Relaxed structures from a DFT study of an ordered monolayer of the silanetriol C6H7F9O3Si (O-H* + R-Si(OH)3 → O-Si(OH)2R* + H2O, R = 1H,1H,2H,2H-perfluorohexyl) on α-quartz SiO2(0001) with 9.7 geminal silanols per nm²

They can include metastable forms, forms that only their symmetry keeps from distorting, and reference structures, such as a clean host or a free molecule. Many lattices were held, and may come from another functional. Learned potentials proposed many of the starting structures, and made any amorphous part.

A slab (12 C, 18 F, 22 H, 40 O and 17 Si atoms), relaxed in rev-vdW-DF2 with the first 24 atoms held:
109
Lattice="-12.8783 0 0 0.9199 -4.7798 0 0 0 42" pbc="T T F"
O -7.061 -4.745 1
H -11.955 -4.077 1.009
O -11.66 -3.152 1
H -3.676 -2.483 1.009
O -3.381 -1.558 1
H -8.275 -0.89 1.009
H -5.324 -4.774 1.192
H -9.924 -3.181 1.192
H -1.645 -1.588 1.192
O -4.417 -4.506 1.441
O -9.017 -2.913 1.441
O -0.738 -1.32 1.441
Si -7.852 -3.812 2.098
Si 0.427 -2.218 2.098
Si -4.173 -0.625 2.098
O -2.282 -4.266 2.697
O -6.881 -2.673 2.697
O -11.481 -1.08 2.697
O 0.051 -3.242 3.291
O -4.549 -1.649 3.291
O -9.148 -0.056 3.291
Si -1.215 -4.04 3.89
Si -5.814 -2.447 3.89
Si -10.414 -0.854 3.89
O -5.345 -3.881 4.49
O -9.895 -2.254 4.534
O -1.615 -0.689 4.475
O -1.911 -3.234 5.112
O -6.51 -1.626 5.122
O -11.13 -0.01 5.1
Si -10.223 -3.297 5.745
Si -1.981 -1.719 5.68
Si -6.565 -0.117 5.725
O -3.49 -1.486 6.226
O -7.09 -4.665 6.428
O -11.687 -2.981 6.39
O -4.526 -4.649 6.883
O -9.123 -3.143 6.938
O -0.938 -1.506 6.914
Si -12.465 -2.137 7.547
Si -4.133 -0.629 7.452
Si -7.845 -3.865 7.634
O -2.113 -4.354 7.995
O -11.562 -0.93 8.173
O -6.884 -2.741 8.319
O -4.519 -1.614 8.676
O 0.063 -3.117 8.812
O -9.161 -0.126 8.832
Si -1.254 -3.942 9.318
Si -5.684 -2.488 9.386
Si -10.446 -0.959 9.376
O -9.961 -2.514 9.657
H -10.726 -3.125 9.751
O -4.872 -3.814 9.892
H -5.24 -4.664 10.245
H -3.136 -3.182 10.238
O -2.188 -2.902 10.196
H -1.927 -1.345 10.221
O -1.667 -0.372 10.263
O -6.218 -1.609 10.673
O -11.036 -0.408 10.771
H -9.485 -2.678 11.397
H 0.192 -4.417 11.61
O -12.008 -3.841 12.042
Si -10.5 -4.447 12.209
H -3.955 -3.271 12.23
O -9.467 -3.133 12.28
Si -5.994 -1.917 12.328
H -3.577 -1.534 12.35
O -6.89 -3.267 12.636
H -7.894 -3.238 12.565
C -4.233 -2.334 12.738
H -6.133 -4.64 12.921
O -6.422 -0.603 13.152
H -11.524 -1.713 13.548
H -9.045 -1.13 13.664
C -11.189 -0.681 13.748
F -2.237 -4.074 13.854
F -1.693 -1.931 14.003
C -3.996 -2.509 14.246
C -9.772 -0.65 14.336
H -8.521 -4.396 14.511
C -2.552 -2.89 14.507
H -11.904 -0.258 14.475
H -4.63 -3.31 14.66
H -4.214 -1.582 14.797
F -7.496 -2.238 15.43
F -10.089 -2.682 15.562
F -0.251 -4.368 15.71
C -9.679 -1.361 15.674
C -2.243 -3.098 16.022
F -0.046 -2.183 16.054
F -7.682 -0.129 16.105
C -8.218 -1.384 16.232
F -2.961 -4.193 16.435
C -0.746 -3.3 16.407
F -10.499 -0.765 16.604
F -2.705 -2.006 16.709
F -5.758 -2.649 17.421
C -8.022 -1.835 17.712
C -0.451 -3.544 17.923
F -8.542 -3.088 17.858
F -12.006 -3.789 18.063
C -6.534 -1.868 18.206
F -6.01 -0.623 18.225
F -1.14 -4.601 18.401
F -8.682 -0.98 18.545
F -0.769 -2.451 18.65
F -6.512 -2.367 19.462

A slab (12 C, 18 F, 22 H, 40 O and 17 Si atoms), relaxed in rev-vdW-DF2 with the first 24 atoms held:
109
Lattice="-8.2789 -1.5933 0 5.5193 -6.3731 0 0 0 42" pbc="T T F"
H -2.756 -7.263 1.009
O -2.461 -6.338 1
H 0.924 -4.077 1.009
O 1.218 -3.152 1
H -3.676 -2.483 1.009
O -3.381 -1.558 1
H -0.725 -6.367 1.192
H -5.324 -4.774 1.192
H -1.645 -1.588 1.192
O 0.182 -6.099 1.441
O -4.417 -4.506 1.441
O -0.738 -1.32 1.441
Si 1.347 -6.998 2.098
Si -3.253 -5.405 2.098
Si 0.427 -2.218 2.098
O 2.318 -5.86 2.697
O -2.282 -4.266 2.697
O -6.881 -2.673 2.697
O -3.629 -6.429 3.291
O 0.051 -3.242 3.291
O -4.549 -1.649 3.291
Si 3.385 -5.634 3.89
Si -1.215 -4.04 3.89
Si -5.814 -2.447 3.89
O -0.701 -5.456 4.499
O -5.351 -3.885 4.498
O -1.605 -0.669 4.506
O 2.646 -4.828 5.1
O -1.925 -3.191 5.1
O -6.473 -1.628 5.129
Si -1.037 -6.491 5.709
Si 2.587 -3.325 5.71
Si -1.935 -1.689 5.733
O -2.557 -6.295 6.249
O 1.128 -3.094 6.382
O -3.382 -1.335 6.393
O 0.019 -6.248 6.932
O -4.595 -4.737 6.896
O -0.839 -1.503 6.927
Si -3.256 -5.451 7.45
Si 1.359 -6.903 7.579
Si 0.442 -2.246 7.598
O -2.235 -4.287 7.931
O -6.792 -2.761 8.218
O 2.265 -5.743 8.302
O -3.56 -6.443 8.705
O -0.004 -3.234 8.829
O -4.524 -1.563 8.777
Si -1.343 -4.04 9.268
Si 3.508 -5.707 9.369
Si -5.691 -2.5 9.392
O -1.433 -0.809 9.743
O -4.889 -3.843 9.911
H -2.009 -1.621 9.891
O -0.881 -5.429 9.989
H -3.246 -3.396 10.275
O -2.274 -3.152 10.308
H -1.567 -5.839 10.598
H -5.392 -4.289 10.648
O -6.375 -1.824 10.687
O 3.189 -4.988 10.811
H 0.271 -5.656 11.147
H -0.716 -1.25 11.338
H -3.392 -6.512 11.587
O -2.448 -6.537 11.873
O 0.853 -5.785 11.948
O 1.788 -3.188 11.923
Si 2.13 -4.795 12.084
H 0.923 -2.728 12.081
Si -7.255 -1.662 12.055
O -0.121 -1.268 12.133
H 0.039 -7.321 13.534
H -5.625 -2.713 13.484
H -4.302 -6.121 13.629
C -6.205 -1.776 13.571
H 3.374 -6.192 13.653
C 3.055 -5.134 13.655
C 2.287 -4.816 14.948
C -6.998 -1.758 14.885
H 0.509 -0.95 14.911
H -1.99 -7.167 15.03
H 1.94 -3.772 14.967
H 1.411 -5.47 15.072
F -5.452 -3.204 15.972
F 3.711 -6.304 16.133
F -3.997 -5.75 16.06
C 3.201 -5.017 16.147
C -6.078 -1.978 16.076
F -5.071 -1.034 16.081
C -6.835 -1.895 17.44
F 0.458 -1.254 17.401
F -1.896 -7.025 17.485
C 2.504 -4.795 17.523
F 1.891 -3.576 17.491
F 1.525 -5.734 17.64
F -5.283 -3.195 18.727
F 4.01 -6.125 18.783
F -3.93 -5.517 18.762
C 3.401 -4.901 18.796
C -6.032 -2.06 18.771
F -5.188 -1.004 18.906
C -6.884 -2.088 20.088
F 0.423 -1.428 20.061
C 2.659 -4.803 20.176
F 1.783 -3.774 20.203
F -1.923 -7.25 20.308
F 1.991 -5.944 20.444
F 3.581 -4.61 21.146
F -6.048 -2.365 21.117

A slab (12 C, 18 F, 22 H, 40 O and 17 Si atoms), relaxed in rev-vdW-DF2 with the first 24 atoms held:
109
Lattice="-12.8783 0 0 0.9199 -4.7798 0 0 0 42" pbc="T T F"
O -7.061 -4.745 1
H -11.955 -4.077 1.009
O -11.66 -3.152 1
H -3.676 -2.483 1.009
O -3.381 -1.558 1
H -8.275 -0.89 1.009
H -5.324 -4.774 1.192
H -9.924 -3.181 1.192
H -1.645 -1.588 1.192
O -4.417 -4.506 1.441
O -9.017 -2.913 1.441
O -0.738 -1.32 1.441
Si -7.852 -3.812 2.098
Si 0.427 -2.218 2.098
Si -4.173 -0.625 2.098
O -2.282 -4.266 2.697
O -6.881 -2.673 2.697
O -11.481 -1.08 2.697
O 0.051 -3.242 3.291
O -4.549 -1.649 3.291
O -9.148 -0.056 3.291
Si -1.215 -4.04 3.89
Si -5.814 -2.447 3.89
Si -10.414 -0.854 3.89
O -5.316 -3.856 4.524
O -9.893 -2.278 4.484
O -1.657 -0.694 4.487
O -1.925 -3.227 5.112
O -6.515 -1.601 5.113
O -11.107 -0.04 5.109
Si -10.244 -3.31 5.694
Si -1.984 -1.719 5.709
Si -6.545 -0.103 5.753
O -11.757 -3.08 6.241
O -7.078 -4.589 6.43
O -3.444 -1.481 6.375
O -4.51 -4.676 6.927
O -9.192 -3.098 6.92
O -0.88 -1.495 6.885
Si -12.42 -2.208 7.445
Si -7.857 -3.744 7.589
Si -4.142 -0.634 7.584
O -11.354 -1.101 7.953
O -2.178 -4.328 8.203
O -6.947 -2.542 8.214
O 0.136 -3.174 8.713
O -8.259 -4.713 8.843
O -4.553 -1.619 8.814
Si -1.034 -4.102 9.34
Si -10.468 -0.815 9.293
Si -5.825 -2.437 9.402
O -5.262 -3.917 9.845
O -1.135 -0.663 9.826
H -10.346 -3.071 10.001
O -9.941 -2.154 10.053
O -10.485 -4.679 10.306
H -12.359 -0.188 10.294
H -5.96 -4.408 10.36
H -1.591 -1.355 10.36
O -1.675 -3.334 10.637
O -6.402 -1.755 10.759
H -4.395 -3.623 11.343
H -9.19 -2.553 11.58
O -7.939 -0.03 11.727
O -3.038 -0.76 11.983
H -7.705 -4.212 12.124
Si -2.295 -3.909 12.072
Si -7.321 -1.5 12.1
O -3.869 -3.42 12.169
H -3.684 -1.477 12.159
O -8.495 -2.651 12.285
H -1.209 -2.098 13.26
H -0.296 -3.612 13.412
C -1.311 -3.178 13.46
H -5.682 -2.501 13.58
C -6.263 -1.563 13.622
H -5.538 -0.732 13.572
C -1.907 -3.403 14.857
H -2.932 -3.001 14.933
C -7.05 -1.488 14.938
H -7.837 -2.258 14.982
H -1.954 -4.473 15.109
H -7.537 -0.508 15.066
F -1.004 -1.351 15.652
F 0.229 -3.181 15.907
C -1.07 -2.711 15.918
F -5.481 -2.922 16.008
C -6.126 -1.699 16.125
F -5.138 -0.735 16.142
C -1.634 -2.889 17.356
F -2.808 -2.184 17.429
F -1.924 -4.213 17.536
F -7.778 -2.718 17.464
C -6.875 -1.684 17.492
F -7.578 -0.51 17.57
F -0.071 -1.274 18.198
C -0.699 -2.441 18.526
F 0.248 -3.401 18.722
F -5.323 -2.997 18.732
C -6.005 -1.817 18.782
F -5.108 -0.79 18.83
C -1.439 -2.216 19.888
F -2.147 -1.068 19.87
C -6.801 -1.791 20.13
F -2.281 -3.241 20.152
F -7.749 -2.753 20.162
F -7.392 -0.591 20.317
F -0.521 -2.138 20.878
F -5.929 -2.006 21.142

A slab (6 C, 9 F, 13 H, 26 O and 11 Si atoms), relaxed in rev-vdW-DF2 with the first 16 atoms held:
65
Lattice="-8.2789 -1.5933 0 0.9199 -4.7798 0 0 0 42" pbc="T T F"
H -7.355 -5.67 1.009
O -7.06 -4.745 1
H -3.676 -2.483 1.009
O -3.381 -1.558 1
H -5.324 -4.774 1.192
H -1.645 -1.588 1.192
O -4.417 -4.506 1.441
O -0.738 -1.32 1.441
Si -3.253 -5.405 2.098
Si 0.427 -2.218 2.098
O -2.282 -4.266 2.697
O -6.881 -2.673 2.697
O 0.051 -3.242 3.291
O -4.549 -1.649 3.291
Si -1.215 -4.04 3.89
Si -5.814 -2.447 3.89
O -5.355 -3.879 4.5
O -1.612 -0.677 4.501
O -1.896 -3.216 5.113
O -6.525 -1.625 5.114
Si -5.669 -4.901 5.728
Si -1.937 -1.711 5.717
O -3.445 -1.487 6.287
O -7.118 -4.665 6.433
O -4.543 -4.663 6.879
O -0.864 -1.496 6.932
Si -3.206 -5.367 7.458
Si -7.836 -3.787 7.611
O -2.144 -4.257 7.968
O -6.805 -2.672 8.202
O -4.499 -1.5 8.748
O 0.01 -3.104 8.896
Si -1.298 -3.972 9.339
Si -5.721 -2.365 9.382
O -4.956 -3.652 10.032
H -2.115 -1.426 10.094
O -1.687 -0.517 10.113
H -5.325 -4.555 10.238
H -3.212 -3.31 10.338
O -2.253 -3.041 10.315
O -6.4 -1.425 10.545
H -0.55 -1.214 11.368
O 0.248 -1.442 11.902
Si -6.981 -1.773 12.101
H -7.369 -4.572 12.319
O -6.694 -5.195 12.69
H -5.081 -3.163 12.66
H -3.226 -5.523 12.772
C -5.601 -2.351 13.192
F -2.786 -2.818 13.582
C -4.596 -1.274 13.629
F -0.948 -5.034 13.919
H -6.058 -2.819 14.08
H -4.152 -5.299 14.273
C -3.464 -1.929 14.405
F -0.523 -2.385 15.024
C -2.413 -0.933 14.98
F -6.98 -6.16 15.464
F -3.976 -2.661 15.458
F -2.162 -4.825 15.781
C -1.244 -1.538 15.82
C -0.221 -0.523 16.428
F -1.762 -2.234 16.873
F -7.542 -2.823 17.076
F 0.107 -4.473 17.31

A slab (6 C, 9 F, 13 H, 26 O and 11 Si atoms), relaxed in rev-vdW-DF2 with the first 16 atoms held:
65
Lattice="-8.2789 -1.5933 0 0.9199 -4.7798 0 0 0 42" pbc="T T F"
H -7.355 -5.67 1.009
O -7.06 -4.745 1
H -3.676 -2.483 1.009
O -3.381 -1.558 1
H -5.324 -4.774 1.192
H -1.645 -1.588 1.192
O -4.417 -4.506 1.441
O -0.738 -1.32 1.441
Si -3.253 -5.405 2.098
Si 0.427 -2.218 2.098
O -2.282 -4.266 2.697
O -6.881 -2.673 2.697
O 0.051 -3.242 3.291
O -4.549 -1.649 3.291
Si -1.215 -4.04 3.89
Si -5.814 -2.447 3.89
O -5.356 -3.88 4.496
O -1.614 -0.677 4.501
O -1.896 -3.215 5.113
O -6.522 -1.624 5.115
Si -5.662 -4.9 5.728
Si -1.936 -1.711 5.72
O -3.438 -1.487 6.303
O -7.11 -4.668 6.436
O -4.529 -4.655 6.87
O -0.857 -1.495 6.93
Si -3.204 -5.363 7.468
Si -7.824 -3.778 7.607
O -2.134 -4.258 7.978
O -6.793 -2.658 8.183
O -4.502 -1.49 8.761
O 0.017 -3.085 8.901
Si -1.297 -3.944 9.343
Si -5.717 -2.37 9.379
O -4.915 -3.686 9.948
H -2.081 -1.404 10.11
O -1.709 -0.469 10.167
H -3.212 -3.261 10.303
O -2.252 -2.993 10.301
H -5.417 -4.337 10.49
O -6.433 -1.569 10.589
H -0.76 -0.845 11.591
Si -7.086 -1.498 12.115
O -6.591 -4.7 12.186
H -7.46 -4.249 12.305
O -0.033 -0.991 12.253
H -3.473 -5.041 12.858
H -5.206 -2.751 12.941
C -5.776 -1.909 13.366
C -3.898 -5.546 13.743
F -2.957 -2.233 13.736
F -1.216 -4.391 13.973
H -6.266 -2.301 14.272
H -4.401 -4.782 14.354
C -3.653 -1.338 14.535
C -1.707 -5.07 15.059
F -0.727 -1.739 15.119
F -7.196 -5.465 15.333
F -4.125 -2.041 15.626
F -2.379 -4.19 15.865
C -1.418 -0.84 15.881
C 0.548 -4.564 16.372
F -7.643 -2.036 16.994
F -1.888 -1.464 17
F -0.001 -3.695 17.241

A slab (6 C, 9 F, 13 H, 26 O and 11 Si atoms), relaxed in rev-vdW-DF2 with the first 16 atoms held:
65
Lattice="-8.2789 -1.5933 0 0.9199 -4.7798 0 0 0 42" pbc="T T F"
H -7.355 -5.67 1.009
O -7.06 -4.745 1
H -3.676 -2.483 1.009
O -3.381 -1.558 1
H -5.324 -4.774 1.192
H -1.645 -1.588 1.192
O -4.417 -4.506 1.441
O -0.738 -1.32 1.441
Si -3.253 -5.405 2.098
Si 0.427 -2.218 2.098
O -2.282 -4.266 2.697
O -6.881 -2.673 2.697
O 0.051 -3.242 3.291
O -4.549 -1.649 3.291
Si -1.215 -4.04 3.89
Si -5.814 -2.447 3.89
O -5.358 -3.879 4.503
O -1.606 -0.676 4.499
O -1.895 -3.216 5.114
O -6.527 -1.625 5.114
Si -5.676 -4.903 5.728
Si -1.934 -1.709 5.715
O -3.444 -1.478 6.276
O -7.124 -4.671 6.436
O -4.552 -4.666 6.883
O -0.864 -1.495 6.934
Si -3.208 -5.367 7.45
Si -7.84 -3.793 7.616
O -2.157 -4.248 7.964
O -6.801 -2.687 8.21
O -4.489 -1.511 8.736
O -0.002 -3.11 8.898
Si -1.31 -3.979 9.337
Si -5.715 -2.362 9.382
O -4.955 -3.635 10.066
H -2.141 -1.433 10.081
O -1.694 -0.535 10.088
H -5.31 -4.553 10.245
H -3.234 -3.325 10.32
O -2.27 -3.063 10.324
O -6.386 -1.401 10.532
H -0.524 -1.26 11.276
O 0.285 -1.499 11.789
Si -7.003 -1.795 12.067
H -7.406 -4.589 12.223
O -6.817 -5.268 12.646
H -3.685 -5.17 12.624
H -3.571 -1.831 12.681
H -5.354 -3.311 13.116
C -5.651 -2.26 13.241
C -4.417 -1.328 13.177
F -1.889 -3.771 13.841
F -1.682 -0.898 13.968
H -6.118 -2.207 14.239
C -1.711 -4.909 14.594
C -3.977 -0.918 14.573
F -4.03 -4.902 15.15
F 0.169 -2.647 15.211
F -3.836 -2.024 15.378
F -7.067 -6.141 15.584
C -1.156 -4.508 16
C 0.21 -3.741 16.001
F -2.069 -3.719 16.629
F -1.882 -0.858 16.744
F 0.479 -3.349 17.266

A slab (8 H, 24 O and 10 Si atoms), relaxed in rev-vdW-DF2 with the first 16 atoms held:
42
Lattice="-8.2789 -1.5933 0 0.9199 -4.7798 0 0 0 42" pbc="T T F"
H -7.355 -5.67 1.009
O -7.06 -4.745 1
H -3.676 -2.483 1.009
O -3.381 -1.558 1
H -5.324 -4.774 1.192
H -1.645 -1.588 1.192
O -4.417 -4.506 1.441
O -0.738 -1.32 1.441
Si -3.253 -5.405 2.098
Si 0.427 -2.218 2.098
O -2.282 -4.266 2.697
O -6.881 -2.673 2.697
O 0.051 -3.242 3.291
O -4.549 -1.649 3.291
Si -1.215 -4.04 3.89
Si -5.814 -2.447 3.89
O -5.331 -3.875 4.495
O -1.655 -0.689 4.496
O -1.903 -3.216 5.116
O -6.503 -1.623 5.115
Si -5.627 -4.899 5.726
Si -1.949 -1.713 5.728
O -7.099 -4.689 6.388
O -3.419 -1.505 6.397
O -4.501 -4.654 6.88
O -0.822 -1.465 6.88
Si -3.19 -5.346 7.539
Si -7.786 -3.75 7.532
O -2.104 -4.251 8.047
O -6.7 -2.654 8.036
O 0.063 -2.991 8.863
O -4.543 -1.396 8.873
Si -1.195 -3.9 9.361
Si -5.806 -2.305 9.362
O -5.064 -3.555 10.099
O -1.37 -0.369 10.098
H -5.468 -4.445 10.281
H -1.772 -1.26 10.282
H -3.095 -3.18 10.376
O -2.128 -2.981 10.368
H -7.717 -1.592 10.364
O -6.748 -1.392 10.364
